Relaxed surfaces of TaMo2O8 (Cm)

Miller indices refer to the conventional cell with roughly a = 9.5 Å, b = 6.0 Å, c = 6.7 Å, beta = 97.1°. A slab's termination, or an adsorbate's site, needn't be the most stable one. Unless it was free, the lattice is the bulk crystal's, which may come from another functional.

A (112) slab with H2O added as an adsorbate (2 H, 12 Mo, 49 O and 6 Ta atoms), relaxed in r2SCAN+U with the first 20 atoms held:
69
Lattice="11.1151 0 0 0.1079 12.1598 0 0 0 25.2743" pbc="T T F"
O 0.63 5.994 6.501
O 6.187 5.994 6.501
O 1.07 11.717 6.495
O 6.628 11.717 6.495
O 1.023 8.93 7.232
O 6.58 8.93 7.232
Ta 0.747 7.077 7.833
Ta 6.305 7.077 7.833
Mo 1.028 10.676 7.806
Mo 6.586 10.676 7.806
O 5.127 10.98 8.77
O 10.685 10.98 8.77
O 4.768 7.016 8.874
O 10.326 7.016 8.874
O 2.454 10.945 8.854
O 8.011 10.945 8.855
O 4.127 3.4 8.988
O 9.684 3.4 8.988
O 2.162 6.61 8.986
O 7.719 6.61 8.986
O 3.885 0.767 9.925
O 9.416 0.774 9.913
Mo 3.432 7.187 10.256
Mo 8.986 7.209 10.255
Mo 4.162 2.461 10.386
Mo 9.715 2.466 10.382
O 3.791 9.057 10.417
Ta 3.862 10.942 10.373
Ta 9.345 10.975 10.402
O 9.364 9.089 10.452
O 0.166 2.604 11.262
O 5.722 2.583 11.289
O 4.064 6.112 11.404
O 9.611 6.126 11.394
O 2.816 2.855 11.492
O 8.378 2.896 11.481
O 1.698 7.696 11.574
O 7.238 7.695 11.558
O 5.297 11.086 11.59
O 8 11.359 11.631
O 10.768 11.224 11.713
O 2.525 11.338 11.651
O 1.337 4.96 11.921
O 6.878 4.965 11.937
Mo 1.362 6.459 12.8
Mo 6.906 6.471 12.8
Mo 1.1 11.539 12.848
Ta 1.356 3.032 12.887
Ta 6.942 3.032 12.895
Mo 6.574 11.564 12.922
O 1.279 1.2 13.378
O 6.96 1.211 13.403
O 5.436 3.703 13.836
O 10.993 3.757 13.814
O 5.41 6.514 13.787
O 10.974 6.541 13.767
O 8.273 6.421 13.943
O 4.634 0.084 14.001
O 2.709 3.717 14.014
O 8.268 3.763 14.014
O 2.717 6.387 13.957
O 6.952 10.365 14.019
O 1.502 10.522 14.131
H 4.046 11.652 14.314
Mo 4.127 5.008 14.444
Mo 9.686 5.049 14.443
H 4.694 0.841 14.596
O 4.245 5.041 16.093
O 9.812 5.089 16.091

A (112) slab with H2O added as an adsorbate (2 H, 12 Mo, 49 O and 6 Ta atoms), relaxed in r2SCAN+U with the first 20 atoms held:
69
Lattice="11.1151 0 0 0.1079 12.1598 0 0 0 25.2743" pbc="T T F"
O 0.63 5.994 6.501
O 6.187 5.994 6.501
O 1.07 11.717 6.495
O 6.628 11.717 6.495
O 1.023 8.93 7.232
O 6.58 8.93 7.232
Ta 0.747 7.077 7.833
Ta 6.305 7.077 7.833
Mo 1.028 10.676 7.806
Mo 6.586 10.676 7.806
O 5.127 10.98 8.77
O 10.685 10.98 8.77
O 4.768 7.016 8.874
O 10.326 7.016 8.874
O 2.454 10.945 8.854
O 8.011 10.945 8.855
O 4.127 3.4 8.988
O 9.684 3.4 8.988
O 2.162 6.61 8.986
O 7.719 6.61 8.986
O 3.885 0.761 9.93
O 9.385 0.78 9.91
Mo 3.43 7.175 10.257
Mo 8.987 7.209 10.258
Mo 4.194 2.454 10.382
Mo 9.744 2.46 10.376
O 3.748 9.056 10.409
Ta 3.878 10.93 10.371
Ta 9.338 10.974 10.397
O 9.363 9.09 10.452
O 0.218 2.563 11.232
O 5.776 2.546 11.255
O 4.074 6.103 11.401
O 9.619 6.129 11.395
O 2.879 2.832 11.53
O 8.445 2.931 11.499
O 5.377 11.026 11.487
O 1.711 7.669 11.581
O 7.242 7.69 11.568
O 10.837 11.239 11.62
O 8.043 11.348 11.675
O 2.683 11.391 11.81
O 1.359 4.927 11.926
O 6.896 4.96 11.932
Mo 1.388 6.428 12.806
Mo 6.929 6.459 12.809
Mo 1.089 11.5 12.848
Ta 1.361 2.999 12.889
Ta 6.984 3.03 12.887
Mo 6.547 11.615 12.893
H 3.771 0.106 13.013
O 1.309 1.166 13.381
O 7.058 1.223 13.386
O 4.557 0.334 13.551
H 4.499 1.256 13.844
O 5.42 3.636 13.791
O 10.987 3.724 13.794
O 5.434 6.465 13.795
O 11.002 6.511 13.771
O 8.304 6.418 13.944
O 2.705 3.676 14.03
O 8.263 3.775 14.04
O 2.744 6.348 13.96
O 1.295 10.408 14.101
O 6.803 10.459 14.059
Mo 4.143 4.958 14.443
Mo 9.705 5.037 14.452
O 4.283 4.979 16.088
O 9.849 5.071 16.096

A (112) slab with NH3 added as an adsorbate (3 H, 12 Mo, 1 N, 48 O and 6 Ta atoms), relaxed in r2SCAN+U with the first 14 atoms held:
70
Lattice="11.1151 0 0 0.1079 12.1598 0 0 0 25.2743" pbc="T T F"
O 4.064 4.788 6.495
O 9.621 4.789 6.495
Mo 3.995 4.824 8.144
Mo 9.553 4.823 8.144
O 2.726 3.459 8.612
O 8.284 3.458 8.612
O 3.055 6.501 8.623
O 8.613 6.501 8.623
O 1.29 10.446 8.584
O 6.848 10.445 8.584
O 5.398 3.53 8.661
O 10.956 3.53 8.661
O 0.183 7.34 8.812
O 5.742 7.342 8.812
O 1.275 1.223 9.504
O 6.862 1.215 9.484
Mo 1.562 6.791 9.68
Mo 7.116 6.775 9.67
Ta 1.261 3.121 9.813
Ta 6.82 3.104 9.806
Mo 1.398 11.545 9.843
Mo 6.949 11.541 9.849
O 6.769 5.148 10.305
O 1.225 5.157 10.306
O 8.45 11.108 10.901
O 2.885 11.169 10.929
O 1.98 7.906 10.985
O 7.555 7.863 10.998
O 0.114 11.119 11.169
O 5.667 11.232 11.207
O 5.533 2.846 11.345
O 2.621 3.015 11.328
O 8.18 2.982 11.328
O 9.644 6.004 11.257
O 11.09 2.869 11.358
O 3.964 6.054 11.517
O 9.722 8.967 12.247
O 4.237 9.053 12.214
Mo 4.043 2.549 12.319
Mo 9.603 2.499 12.309
Ta 9.734 10.848 12.275
Ta 4.159 10.921 12.309
Mo 9.065 7.152 12.359
Mo 3.423 7.321 12.51
O 9.523 0.74 12.639
O 3.913 0.805 12.702
O 7.547 6.709 13.434
O 1.895 7.256 13.588
O 4.087 3.454 13.734
O 2.661 10.722 13.728
O 8.193 10.772 13.688
O 9.611 3.361 13.752
O 10.181 6.821 13.891
O 10.905 10.877 13.97
O 5.344 11.011 14.017
O 4.564 7.061 14.084
Ta 6.297 7.09 14.782
Mo 6.862 10.621 14.849
Mo 1.304 10.616 14.887
Ta 0.568 7.161 14.98
O 6.794 8.872 15.438
O 1.182 8.976 15.67
O 1.015 5.781 15.91
O 6.495 5.989 16.102
O 1.464 11.788 16.082
O 7.105 11.655 16.152
H 9.471 8.39 16.474
H 9.465 6.763 16.631
N 10.071 7.58 16.596
H 10.503 7.667 17.511

A (112) slab with NH3 added as an adsorbate (3 H, 12 Mo, 1 N, 48 O and 6 Ta atoms), relaxed in r2SCAN+U with the first 20 atoms held:
70
Lattice="11.1151 0 0 0.1079 12.1598 0 0 0 25.2743" pbc="T T F"
O 0.63 5.994 6.501
O 6.187 5.994 6.501
O 1.07 11.717 6.495
O 6.628 11.717 6.495
O 1.023 8.93 7.232
O 6.58 8.93 7.232
Ta 0.747 7.077 7.833
Ta 6.305 7.077 7.833
Mo 1.028 10.676 7.806
Mo 6.586 10.676 7.806
O 5.127 10.98 8.77
O 10.685 10.98 8.77
O 4.768 7.016 8.874
O 10.326 7.016 8.874
O 2.454 10.945 8.854
O 8.011 10.945 8.855
O 4.127 3.4 8.988
O 9.684 3.4 8.988
O 2.162 6.61 8.986
O 7.719 6.61 8.986
O 3.825 0.776 9.901
O 9.419 0.76 9.944
Mo 3.429 7.214 10.257
Mo 8.991 7.181 10.255
Ta 9.372 10.935 10.33
Mo 4.145 2.458 10.376
Mo 9.702 2.465 10.386
O 3.811 9.084 10.447
O 9.39 9.062 10.433
Ta 3.779 10.979 10.451
O 0.147 2.611 11.265
O 5.71 2.582 11.272
O 4.051 6.129 11.4
O 9.612 6.091 11.391
O 2.809 2.907 11.469
O 8.353 2.867 11.485
O 1.671 7.691 11.54
O 7.257 7.692 11.556
O 10.879 11.166 11.592
O 2.482 11.322 11.695
O 5.266 11.264 11.652
O 8.096 11.268 11.667
O 1.315 4.969 11.932
O 6.869 4.96 11.923
Mo 1.344 6.477 12.788
Mo 6.9 6.467 12.791
Ta 1.371 3.025 12.879
Ta 6.892 3.037 12.886
Mo 6.669 11.542 12.868
Mo 0.897 11.553 12.941
O 1.362 1.191 13.321
O 6.819 1.189 13.396
O 5.42 3.75 13.814
O 10.981 3.716 13.807
O 5.402 6.537 13.769
O 10.956 6.528 13.77
O 2.701 6.419 13.946
O 8.26 6.389 13.939
O 1.625 10.074 13.886
O 2.696 3.747 14.007
O 8.249 3.726 13.998
O 6.865 10.352 14.035
Mo 4.106 5.044 14.436
Mo 9.676 5.012 14.423
N 10.712 11.828 14.371
H 10.39 0.59 14.732
H 1.272 9.965 14.778
H 10.231 11.116 14.906
O 9.797 5.05 16.072
O 4.228 5.084 16.084

A (112) slab with NH3 added as an adsorbate (3 H, 12 Mo, 1 N, 48 O and 6 Ta atoms), relaxed in r2SCAN+U with the first 20 atoms held:
70
Lattice="11.1151 0 0 0.1079 12.1598 0 0 0 25.2743" pbc="T T F"
O 0.63 5.994 6.501
O 6.187 5.994 6.501
O 1.07 11.717 6.495
O 6.628 11.717 6.495
O 1.023 8.93 7.232
O 6.58 8.93 7.232
Ta 0.747 7.077 7.833
Ta 6.305 7.077 7.833
Mo 1.028 10.676 7.806
Mo 6.586 10.676 7.806
O 5.127 10.98 8.77
O 10.685 10.98 8.77
O 4.768 7.016 8.874
O 10.326 7.016 8.874
O 2.454 10.945 8.854
O 8.011 10.945 8.855
O 4.127 3.4 8.988
O 9.684 3.4 8.988
O 2.162 6.61 8.986
O 7.719 6.61 8.986
O 3.857 0.772 9.899
O 9.43 0.764 9.906
Mo 3.43 7.206 10.257
Mo 8.99 7.184 10.256
Mo 4.169 2.457 10.376
Mo 9.728 2.45 10.378
O 9.349 9.058 10.423
Ta 9.418 10.94 10.373
Ta 3.771 10.974 10.403
O 3.799 9.087 10.455
O 0.175 2.547 11.283
O 5.739 2.576 11.258
O 4.062 6.125 11.395
O 9.626 6.107 11.4
O 8.396 2.829 11.508
O 2.839 2.888 11.483
O 1.68 7.681 11.564
O 7.261 7.678 11.581
O 10.843 11.11 11.598
O 2.435 11.364 11.62
O 5.204 11.23 11.707
O 8.093 11.342 11.669
O 1.33 4.947 11.932
O 6.904 4.935 11.927
Mo 1.356 6.45 12.801
Mo 6.928 6.436 12.804
Mo 6.642 11.513 12.847
Ta 1.398 3.01 12.892
Ta 6.914 3.007 12.891
Mo 1.005 11.55 12.95
O 1.427 1.196 13.406
O 6.866 1.173 13.385
H 9.711 0.806 13.751
O 5.434 3.729 13.814
O 10.992 3.676 13.815
O 5.426 6.514 13.772
O 10.974 6.485 13.787
O 2.724 6.401 13.943
O 2.711 3.748 14.02
O 8.268 3.686 14.021
O 8.283 6.359 13.96
O 1.388 10.342 14.036
O 6.991 10.46 14.114
N 10.29 12.151 14.139
H 9.599 11.407 14.195
Mo 4.132 5.028 14.447
Mo 9.692 4.977 14.444
H 10.447 0.241 15.088
O 9.819 5.007 16.092
O 4.258 5.068 16.095

A (112) slab with NH3 added as an adsorbate (3 H, 12 Mo, 1 N, 48 O and 6 Ta atoms), relaxed in r2SCAN+U with the first 20 atoms held:
70
Lattice="11.1151 0 0 0.1079 12.1598 0 0 0 25.2743" pbc="T T F"
O 0.63 5.994 6.501
O 6.187 5.994 6.501
O 1.07 11.717 6.495
O 6.628 11.717 6.495
O 1.023 8.93 7.232
O 6.58 8.93 7.232
Ta 0.747 7.077 7.833
Ta 6.305 7.077 7.833
Mo 1.028 10.676 7.806
Mo 6.586 10.676 7.806
O 5.127 10.98 8.77
O 10.685 10.98 8.77
O 4.768 7.016 8.874
O 10.326 7.016 8.874
O 2.454 10.945 8.854
O 8.011 10.945 8.855
O 4.127 3.4 8.988
O 9.684 3.4 8.988
O 2.162 6.61 8.986
O 7.719 6.61 8.986
O 3.858 0.773 9.906
O 9.433 0.765 9.912
Mo 3.43 7.207 10.257
Mo 8.99 7.184 10.256
Mo 4.169 2.46 10.378
Mo 9.73 2.453 10.379
O 9.348 9.058 10.421
Ta 9.419 10.94 10.371
Ta 3.771 10.974 10.403
O 3.802 9.088 10.454
O 0.178 2.552 11.283
O 5.741 2.584 11.255
O 4.059 6.125 11.395
O 9.624 6.107 11.401
O 8.399 2.836 11.507
O 2.84 2.892 11.485
O 1.682 7.684 11.563
O 7.261 7.683 11.579
O 10.852 11.105 11.587
O 2.439 11.361 11.627
O 5.209 11.227 11.707
O 8.1 11.346 11.674
O 6.905 4.941 11.923
O 1.331 4.951 11.933
Mo 6.929 6.441 12.802
Mo 1.359 6.454 12.8
Mo 6.645 11.519 12.846
Ta 1.398 3.013 12.894
Ta 6.915 3.015 12.887
Mo 1.002 11.554 12.948
O 1.433 1.199 13.402
O 6.871 1.18 13.375
H 9.638 0.755 13.632
O 5.434 3.733 13.811
O 10.992 3.681 13.816
O 5.428 6.518 13.772
O 10.977 6.49 13.786
O 2.727 6.406 13.943
O 8.266 3.698 14.017
O 2.711 3.752 14.022
O 8.285 6.368 13.957
O 1.369 10.35 14.044
N 10.164 0.016 14.095
O 6.998 10.484 14.128
H 9.625 11.403 14.235
Mo 4.133 5.032 14.447
Mo 9.693 4.985 14.441
H 10.417 0.379 15.01
O 9.818 5.012 16.09
O 4.262 5.07 16.095

A (112) slab (12 Mo, 48 O and 6 Ta atoms), relaxed in r2SCAN+U with the first 20 atoms held:
66
Lattice="11.1151 0 0 0.1079 12.1598 0 0 0 25.2743" pbc="T T F"
O 0.63 5.994 6.501
O 6.187 5.994 6.501
O 1.07 11.717 6.495
O 6.628 11.717 6.495
O 1.023 8.93 7.232
O 6.58 8.93 7.232
Ta 0.747 7.077 7.833
Ta 6.305 7.077 7.833
Mo 1.028 10.676 7.806
Mo 6.586 10.676 7.806
O 5.127 10.98 8.77
O 10.685 10.98 8.77
O 4.768 7.016 8.874
O 10.326 7.016 8.874
O 2.454 10.945 8.854
O 8.011 10.945 8.855
O 4.127 3.4 8.988
O 9.684 3.4 8.988
O 2.162 6.61 8.986
O 7.719 6.61 8.986
O 3.812 0.776 9.902
O 9.368 0.776 9.901
Mo 3.428 7.201 10.255
Mo 8.985 7.201 10.254
Mo 4.076 2.465 10.383
Mo 9.634 2.464 10.383
Ta 3.857 10.953 10.384
Ta 9.415 10.953 10.384
O 3.841 9.071 10.451
O 9.4 9.072 10.451
O 0.038 2.613 11.339
O 5.595 2.617 11.338
O 2.681 2.865 11.434
O 8.239 2.864 11.434
O 4.033 6.105 11.395
O 9.591 6.106 11.394
O 1.668 7.715 11.529
O 7.226 7.715 11.529
O 2.481 11.28 11.642
O 5.265 11.268 11.623
O 8.04 11.279 11.642
O 10.822 11.269 11.622
O 1.27 4.994 11.924
O 6.83 4.994 11.926
Mo 1.293 6.511 12.777
Mo 6.851 6.512 12.778
Ta 1.302 3.081 12.896
Ta 6.86 3.081 12.896
Mo 1.101 11.592 12.873
Mo 6.659 11.591 12.872
O 1.226 1.226 13.425
O 6.78 1.225 13.424
O 5.346 6.589 13.749
O 10.903 6.587 13.749
O 5.416 3.806 13.853
O 10.973 3.805 13.854
O 2.644 6.441 13.932
O 8.202 6.441 13.933
O 2.686 3.774 13.965
O 8.244 3.772 13.966
O 1.135 10.343 13.991
O 6.691 10.337 13.984
Mo 4.072 5.09 14.432
Mo 9.63 5.09 14.433
O 4.165 5.138 16.079
O 9.723 5.137 16.081
